Relaxed crystal structures

PbI2 (R-3m), relaxed in PBE:
{"group": "R-3m", "cell": {"a": 4.674, "c": 23.646}, "sites": [["Pb", "3a", 0, 0, 0], ["I", "6c", 0, 0, 0.2547]]}

PbI2 (Cmcm), relaxed in PBE:
{"group": "Cmcm", "cell": {"a": 14.323, "b": 8.361, "c": 9.644}, "sites": [["Pb", "8e", 0.1621, 0, 0], ["I", "8f", 0, 0.2417, 0.0356], ["I", "8g", 0.2289, 0.7426, 0.25]]}
